Relaxed structures: Pnma CsPbBr3(010) on I4mm Pb2ZrTiO6(110) [perovskite (100)]

1 cell of CsPbBr3(010) on 2 of Pb2ZrTiO6(110), with [001] along [1-10]; the film is strained by +1.2% and −1.7% in the plane and +0.2% along its normal. The learned potential PET-MAD placed the film on the substrate, for up to three pairs of terminations. DFT then relaxed up to 6 Å on each side of the interface, with the rest of the substrate held and the rest of the film rigid, and the same atoms of each slab alone.

The interface (24 Br, 8 Cs, 60 O, 28 Pb, 10 Ti and 10 Zr atoms), relaxed in r2SCAN+rVV10:
140
Lattice="5.5953 5.7694 0 -5.9489 5.7694 0 0 0 56" pbc="T T F"
Pb 1.295 1.424 7.505
O -0.97 1.56 7.476
Pb 1.118 7.194 7.505
O -1.147 7.33 7.476
O 1.714 3.699 7.606
Pb -1.673 3.858 7.575
O 1.538 9.468 7.606
Pb -1.85 9.628 7.575
Ti 1.473 4.09 9.427
O -0.028 5.157 9.367
O -2.957 5.531 9.394
O 2.815 5.531 9.394
Ti 1.296 9.859 9.427
O -0.205 10.926 9.367
O -2.338 2.858 9.526
Zr -1.453 6.898 9.47
Zr 4.319 6.898 9.47
O -2.515 8.627 9.526
O 0.628 2.261 9.571
O 0.451 8.031 9.571
O -4.027 3.916 11.438
O 1.745 3.916 11.438
Pb -1.587 4.093 11.531
Pb -1.764 9.862 11.531
O -1.053 1.112 11.559
O -1.23 6.881 11.559
Pb -4.517 7.1 11.584
Pb 1.255 7.1 11.584
Ti -1.277 1.239 13.517
O 0.276 2.449 13.517
O -2.594 2.515 13.517
Zr -4.265 4.136 13.517
Zr 1.508 4.136 13.517
O -2.616 5.418 13.517
O 3.156 5.418 13.517
O -5.667 5.496 13.517
O 0.105 5.496 13.517
Ti -1.454 7.008 13.517
O 0.1 8.218 13.517
O -2.77 8.285 13.517
O -1.081 1.049 15.467
Pb -1.526 4.279 15.526
O -1.258 6.818 15.467
Pb -4.501 7.164 15.526
Pb 1.271 7.164 15.526
Pb -1.703 10.049 15.526
O -4.056 3.934 15.585
O 1.716 3.933 15.585
Zr -1.29 1.251 17.535
O 0.358 2.534 17.535
O -2.692 2.611 17.535
Ti -4.252 4.124 17.535
Ti 1.52 4.124 17.535
O -2.698 5.334 17.535
O 3.074 5.334 17.535
O -5.568 5.4 17.535
O 0.204 5.4 17.535
Zr -1.467 7.021 17.535
O 0.182 8.303 17.535
O -2.869 8.38 17.535
O -4.056 3.934 19.486
O 1.716 3.933 19.486
Pb -1.526 4.279 19.544
Pb -4.501 7.164 19.544
Pb 1.271 7.164 19.544
Pb -1.703 10.049 19.544
O -1.081 1.049 19.603
O -1.258 6.818 19.603
Ti -1.278 1.261 21.546
O 0.291 2.408 21.535
O -2.583 2.519 21.54
Zr -4.207 4.127 21.548
Zr 1.475 4.122 21.535
O 3.125 5.429 21.543
O -2.671 5.498 21.507
Ti -1.463 6.992 21.55
O 0.133 8.205 21.517
O -2.705 8.353 21.541
O 0.1 5.5 21.589
O -0.132 11.161 21.589
Pb -1.595 10.015 23.313
O 4.461 6.789 23.515
O -1.262 6.976 23.528
Pb 1.252 7.087 23.531
O 1.741 3.925 23.605
O 1.41 9.666 23.639
Pb -4.438 7.123 23.698
Pb -1.41 4.097 23.998
O 0.275 2.556 25.448
O 0.176 5.384 25.434
Ti 1.571 4.128 25.456
O -2.766 5.374 25.482
Zr 4.321 6.909 25.54
Zr -1.459 7.036 25.53
O 2.92 8.344 25.545
Ti 1.31 9.875 25.475
O 2.93 5.395 25.612
O -5.522 5.452 25.56
O -2.996 8.278 25.624
O 0.198 8.289 25.666
Pb 1.495 7.029 27.539
Pb -4.264 7.016 27.604
Br 1.459 4.051 28.219
Br -4.163 4.057 28.303
Br -1.354 6.897 28.328
Br 4.41 6.913 28.368
Br 1.447 6.704 30.724
Br -4.055 7.024 30.719
Cs -1.436 4.169 30.834
Cs -1.639 9.919 30.81
Br -1.064 1.668 33.277
Br 0.876 9.639 33.298
Pb -4.128 6.77 33.693
Pb 1.646 6.773 33.693
Br 2.41 3.908 34.089
Br -1.24 6.102 34.096
Cs -0.649 3.62 36.637
Br -4.531 6.419 36.64
Br 1.998 7.158 36.639
Cs -1.054 9.158 36.639
Br 2.408 3.911 39.193
Br -1.244 6.105 39.179
Pb -4.131 6.773 39.587
Pb 1.642 6.775 39.588
Br -1.066 1.671 39.996
Br 0.87 9.641 39.98
Cs -1.658 4.154 42.532
Br 1.287 6.39 42.532
Br -3.725 7.13 42.532
Cs -1.61 10.156 42.533
Br -1.061 1.663 45.094
Br 0.893 9.636 45.11
Pb -4.118 6.753 45.567
Pb 1.666 6.768 45.569
Br 2.379 3.902 45.883
Br -1.233 6.126 45.879
Cs -0.789 3.524 48.21
Cs -0.957 9.308 48.22
Br -4.376 6.527 48.496
Br 1.879 7.011 48.498

The strained slab of Pnma CsPbBr3(010) alone (24 Br, 8 Cs and 8 Pb atoms), relaxed in r2SCAN+rVV10:
40
Lattice="5.5953 5.7694 0 -5.9489 5.7694 0 0 0 34.56" pbc="T T F"
Br 2.35 3.986 6.837
Br -1.313 6.16 6.843
Pb 1.525 6.822 7.084
Pb -4.175 6.895 7.084
Br -1.13 1.529 7.651
Br 1.04 9.713 7.658
Br 1.237 6.427 9.912
Br -3.786 7.207 9.91
Cs -1.654 4.179 9.952
Cs -1.626 10.166 9.951
Br -1.074 1.693 12.501
Br 0.866 9.664 12.522
Pb -4.138 6.795 12.918
Pb 1.636 6.798 12.917
Br 2.4 3.933 13.314
Br -1.25 6.127 13.321
Cs -0.659 3.645 15.862
Br -4.541 6.444 15.864
Br 1.988 7.183 15.864
Cs -1.064 9.183 15.864
Br 2.398 3.936 18.417
Br -1.254 6.13 18.403
Pb -4.141 6.798 18.812
Pb 1.632 6.8 18.812
Br -1.076 1.696 19.221
Br 0.86 9.666 19.205
Cs -1.668 4.179 21.756
Br 1.277 6.415 21.756
Br -3.735 7.155 21.757
Cs -1.62 10.181 21.758
Br -1.071 1.688 24.319
Br 0.883 9.661 24.334
Pb -4.128 6.778 24.791
Pb 1.656 6.793 24.793
Br 2.369 3.927 25.107
Br -1.243 6.151 25.103
Cs -0.799 3.549 27.434
Cs -0.967 9.333 27.444
Br -4.386 6.552 27.721
Br 1.869 7.036 27.723

The interface (24 Br, 8 Cs, 60 O, 28 Pb, 10 Ti and 10 Zr atoms), relaxed in r2SCAN+rVV10:
140
Lattice="5.5953 5.7694 0 -5.9489 5.7694 0 0 0 56" pbc="T T F"
Pb 1.295 1.424 7.113
O -0.97 1.56 7.084
Pb 1.118 7.194 7.113
O -1.147 7.33 7.084
O 1.714 3.699 7.214
Pb -1.673 3.858 7.184
O 1.538 9.468 7.214
Pb -1.85 9.628 7.184
Ti 1.473 4.09 9.036
O -0.028 5.157 8.975
O -2.957 5.531 9.002
O 2.815 5.531 9.002
Ti 1.296 9.859 9.036
O -0.205 10.926 8.975
O -2.338 2.858 9.134
Zr -1.453 6.898 9.079
Zr 4.319 6.898 9.079
O -2.515 8.627 9.134
O 0.628 2.261 9.179
O 0.451 8.031 9.179
O -4.027 3.916 11.046
O 1.745 3.916 11.046
Pb -1.587 4.093 11.139
Pb -1.764 9.862 11.139
O -1.053 1.112 11.168
O -1.23 6.881 11.168
Pb -4.517 7.1 11.193
Pb 1.255 7.1 11.193
Ti -1.277 1.239 13.125
O 0.276 2.449 13.125
O -2.594 2.515 13.125
Zr -4.265 4.136 13.125
Zr 1.508 4.136 13.125
O -2.616 5.418 13.125
O 3.156 5.418 13.125
O -5.667 5.496 13.125
O 0.105 5.496 13.125
Ti -1.454 7.008 13.125
O 0.1 8.218 13.125
O -2.77 8.285 13.125
O -1.081 1.049 15.076
Pb -1.526 4.279 15.134
O -1.258 6.818 15.076
Pb -4.501 7.164 15.134
Pb 1.271 7.164 15.134
Pb -1.703 10.049 15.134
O -4.056 3.934 15.193
O 1.716 3.933 15.193
Zr -1.29 1.251 17.144
O 0.358 2.534 17.144
O -2.692 2.611 17.144
Ti -4.252 4.124 17.144
Ti 1.52 4.124 17.144
O -2.698 5.334 17.144
O 3.074 5.334 17.144
O -5.568 5.4 17.144
O 0.204 5.4 17.144
Zr -1.467 7.021 17.144
O 0.182 8.303 17.144
O -2.869 8.38 17.144
O -4.056 3.934 19.094
O 1.716 3.933 19.094
O -1.081 1.049 19.212
Pb -1.526 4.279 19.153
O -1.258 6.818 19.212
Pb -4.501 7.164 19.153
Pb 1.271 7.164 19.153
Pb -1.703 10.049 19.153
O 0.222 2.459 21.127
Zr 1.494 4.073 21.132
Zr -4.201 4.152 21.133
O 3.149 5.41 21.1
O -2.629 5.475 21.136
O 0.113 8.223 21.093
O 2.959 8.248 21.13
O -2.73 8.332 21.127
Ti -1.279 1.264 21.169
O 0.171 5.538 21.235
Ti -1.476 7.012 21.168
O -0.114 11.195 21.236
Pb 1.275 6.985 22.942
Pb -1.522 10.058 22.947
O 1.838 4.112 23.206
O 4.286 6.782 23.19
O -1.219 7.06 23.187
O 1.347 9.561 23.206
Pb -1.373 4.087 23.665
Pb -4.303 7.023 23.666
Ti 1.589 4.181 24.976
O -5.554 5.444 25.035
O -2.809 5.415 25.02
O 0.154 5.383 25.038
Ti 1.297 9.829 24.974
O 0.28 2.634 25.073
Zr 4.255 6.919 25.201
Zr -1.36 7.08 25.196
O -2.643 2.682 25.266
O -2.936 8.327 25.265
O 2.92 5.375 25.514
O 0.144 8.444 25.534
Br -0.678 1.02 28.043
Br -1.365 6.269 28.011
Cs 1.807 8.612 28.228
Cs 2.304 3.293 28.253
Br 1.675 5.811 30.739
Br -0.657 9.402 30.722
Pb -1.215 6.489 31.001
Pb 4.57 6.502 31.007
Br -1.786 3.593 31.421
Br -4.1 7.136 31.453
Cs 1.248 3.884 33.96
Br 4.212 6.094 33.961
Br -0.844 6.873 33.96
Cs 1.295 9.889 33.958
Br -1.798 3.601 36.5
Br -4.103 7.183 36.513
Pb -1.217 6.506 36.909
Pb 4.553 6.505 36.908
Br 1.672 5.822 37.301
Br -0.639 9.412 37.317
Br -0.697 1.152 39.853
Cs 2.262 3.359 39.854
Br -1.59 6.139 39.853
Cs 1.861 8.896 39.852
Br 1.67 5.828 42.405
Br -0.643 9.414 42.384
Pb -1.219 6.509 42.8
Pb 4.55 6.508 42.8
Br -1.801 3.604 43.203
Br -4.105 7.185 43.196
Cs 1.267 3.889 45.764
Br 4.162 6.147 45.797
Br -0.873 6.917 45.795
Cs 1.296 9.887 45.759
Br -1.64 3.658 48.062
Br -4.162 7.014 48.073
Pb 4.443 6.531 48.628
Pb -1.248 6.612 48.626
Br 1.608 5.866 48.871
Br -0.672 9.466 48.871

The strained slab of Pnma CsPbBr3(010) alone (24 Br, 8 Cs and 8 Pb atoms), relaxed in r2SCAN+rVV10:
40
Lattice="5.5953 5.7694 0 -5.9489 5.7694 0 0 0 34.56" pbc="T T F"
Br -0.819 0.999 6.852
Br -1.489 6.264 6.852
Cs 2.106 3.263 7.166
Cs 1.941 9.062 7.167
Br 1.664 5.871 9.49
Br -0.683 9.403 9.483
Pb -1.221 6.49 9.794
Pb 4.56 6.499 9.792
Br -1.789 3.598 10.249
Br -4.112 7.156 10.246
Cs 1.233 3.898 12.805
Br 4.197 6.108 12.806
Br -0.859 6.887 12.805
Cs 1.281 9.903 12.803
Br -1.812 3.615 15.345
Br -4.117 7.198 15.358
Pb -1.231 6.52 15.754
Pb 4.539 6.519 15.753
Br 1.657 5.836 16.146
Br -0.654 9.426 16.163
Br -0.712 1.167 18.698
Cs 2.248 3.373 18.699
Br -1.604 6.154 18.698
Cs 1.846 8.911 18.698
Br 1.655 5.842 21.25
Br -0.658 9.428 21.229
Pb -1.233 6.524 21.645
Pb 4.536 6.522 21.645
Br -1.816 3.618 22.048
Br -4.12 7.2 22.041
Cs 1.253 3.903 24.61
Br 4.147 6.161 24.642
Br -0.887 6.931 24.64
Cs 1.282 9.902 24.604
Br -1.655 3.672 26.907
Br -4.177 7.029 26.918
Pb 4.429 6.545 27.474
Pb -1.262 6.626 27.471
Br 1.594 5.88 27.716
Br -0.687 9.48 27.716

The interface (24 Br, 8 Cs, 60 O, 28 Pb, 10 Ti and 10 Zr atoms), relaxed in r2SCAN+rVV10:
140
Lattice="5.5953 5.7694 0 -5.9489 5.7694 0 0 0 56" pbc="T T F"
O 0.216 2.483 7.209
O -2.659 5.479 7.217
O 3.113 5.479 7.217
O 0.039 8.253 7.209
O -2.594 2.519 7.296
Zr -4.258 4.131 7.292
Zr 1.514 4.131 7.292
O 0.097 5.491 7.274
O -2.771 8.288 7.296
O -0.08 11.26 7.274
Ti -1.272 1.241 7.393
Ti -1.449 7.011 7.393
Pb -1.467 4.229 9.06
Pb -4.43 7.129 9.085
Pb 1.342 7.129 9.085
Pb -1.644 9.998 9.06
O -1.112 1.079 9.188
O 1.671 3.965 9.24
O -1.289 6.848 9.188
O 1.494 9.734 9.24
O -5.551 5.396 11.244
O 0.221 5.396 11.244
O -2.873 8.36 11.22
O 2.899 8.36 11.22
O 0.354 2.541 11.258
Ti 1.515 4.126 11.26
O -2.693 5.32 11.254
O 3.079 5.32 11.254
Zr -1.466 7.015 11.269
Zr 4.306 7.015 11.269
O 0.177 8.31 11.258
Ti 1.338 9.896 11.26
O -4.056 3.934 13.185
O 1.716 3.933 13.185
Pb -1.526 4.279 13.244
Pb -4.501 7.164 13.244
Pb 1.271 7.164 13.244
Pb -1.703 10.049 13.244
O -1.081 1.049 13.303
O -1.258 6.818 13.303
Ti -1.277 1.239 15.253
O 0.276 2.449 15.253
O -2.594 2.515 15.253
Zr -4.265 4.136 15.253
Zr 1.508 4.136 15.253
O -2.616 5.418 15.253
O 3.156 5.418 15.253
O -5.667 5.496 15.253
O 0.105 5.496 15.253
Ti -1.454 7.008 15.253
O 0.1 8.218 15.253
O -2.77 8.285 15.253
O -1.081 1.049 17.204
O -1.258 6.818 17.204
O -4.056 3.934 17.321
O 1.716 3.933 17.321
Pb -1.526 4.279 17.262
Pb -4.501 7.164 17.262
Pb 1.271 7.164 17.262
Pb -1.703 10.049 17.262
Zr -1.29 1.251 19.272
O 0.358 2.534 19.272
O -2.692 2.611 19.272
Ti -4.252 4.124 19.272
Ti 1.52 4.124 19.272
O -2.698 5.334 19.272
O 3.074 5.334 19.272
O -5.568 5.4 19.272
O 0.204 5.4 19.272
Zr -1.467 7.021 19.272
O 0.182 8.303 19.272
O -2.869 8.38 19.272
O -4.05 3.961 21.23
O 1.733 3.978 21.226
Pb -1.529 4.243 21.21
Pb -1.716 10.019 21.207
O -1.042 1.04 21.332
O -1.214 6.807 21.335
Pb -4.559 7.066 21.28
Pb 1.224 7.051 21.265
O -2.456 5.256 23.185
O 3.314 5.281 23.186
O 0.107 2.611 23.3
Zr 1.542 4.051 23.315
O -5.399 5.671 23.27
O 0.371 5.672 23.261
Ti -1.505 6.99 23.325
Ti 4.279 7.009 23.335
Zr 1.368 9.822 23.306
O 2.828 8.144 23.384
O -2.929 8.152 23.357
O -0.076 8.371 23.36
O -1.266 6.618 25.142
O 4.566 6.676 25.143
Pb 1.088 6.861 25.15
Pb -1.589 4.334 25.25
Pb 4.217 4.36 25.186
Pb -4.634 6.831 25.198
O -3.934 4.398 25.422
O 1.845 4.369 25.406
Pb 1.603 3.994 27.892
Pb 1.36 9.685 27.943
Br 2.449 6.752 28.125
Br -1.541 8.795 28.095
Br -1.366 4.663 28.427
Br -4.982 6.692 28.446
Br 1.846 4.139 30.97
Br 1.184 9.38 30.971
Cs -1.416 1.456 31.154
Cs -1.826 7.022 31.153
Br -1.204 4.502 33.544
Br -4.859 6.704 33.565
Pb 1.681 3.835 33.96
Pb 1.506 9.607 33.96
Br 2.27 6.743 34.357
Br -1.38 8.936 34.364
Br 1.278 3.484 36.907
Br -3.738 4.223 36.907
Cs 4.755 6.223 36.907
Cs -0.789 6.454 36.905
Br -1.383 8.939 39.446
Br 2.268 6.745 39.46
Pb 1.678 3.838 39.855
Pb 1.502 9.609 39.855
Br -4.865 6.706 40.248
Br -1.206 4.506 40.264
Cs -1.396 1.451 42.801
Br 2.084 4.195 42.8
Cs -1.798 6.989 42.799
Br 1.147 9.225 42.799
Br -1.2 4.498 45.362
Br -4.842 6.701 45.377
Pb 1.691 3.818 45.834
Pb 1.526 9.603 45.836
Br -1.373 8.96 46.146
Br 2.239 6.736 46.15
Cs -0.929 6.359 48.477
Cs 4.852 6.373 48.487
Br 1.432 3.592 48.763
Br -3.856 4.076 48.766
